Relaxed crystal structures

PtBe3 (Pm-3n), relaxed in PBE:
{"group": "Pm-3n", "cell": {"a": 4.335}, "sites": [["Be", "6c", 0.25, 0, 0.5], ["Pt", "2a", 0, 0, 0]]}

ScPt3 (Pm-3n), relaxed in PBE:
{"group": "Pm-3n", "cell": {"a": 5.146}, "sites": [["Pt", "6c", 0.25, 0, 0.5], ["Sc", "2a", 0, 0, 0]]}

IrAl3 (Pm-3n), relaxed in PBE:
{"group": "Pm-3n", "cell": {"a": 4.901}, "sites": [["Al", "6c", 0.25, 0, 0.5], ["Ir", "2a", 0, 0, 0]]}

PtAl3 (Pm-3n), relaxed in PBE:
{"group": "Pm-3n", "cell": {"a": 4.983}, "sites": [["Al", "6c", 0.25, 0, 0.5], ["Pt", "2a", 0, 0, 0]]}

RhAl3 (Pm-3n), relaxed in PBE:
{"group": "Pm-3n", "cell": {"a": 4.911}, "sites": [["Al", "6c", 0.25, 0, 0.5], ["Rh", "2a", 0, 0, 0]]}
